Relaxed crystal structures

Pd5Cd2Tl (I4/mmm), relaxed in r2SCAN:
{"group": "I4/mmm", "cell": {"a": 4.239, "c": 14.897}, "sites": [["Pd", "2a", 0, 0, 0], ["Pd", "8g", 0, 0.5, 0.1264], ["Cd", "4e", 0, 0, 0.2483], ["Tl", "2b", 0, 0, 0.5]]}

Pd16N (Im-3m), relaxed in r2SCAN:
{"group": "Im-3m", "cell": {"a": 7.915}, "sites": [["N", "2a", 0, 0, 0], ["Pd", "12e", 0.257, 0, 0], ["Pd", "8c", 0.25, 0.25, 0.25], ["Pd", "12d", 0.25, 0, 0.5]]}
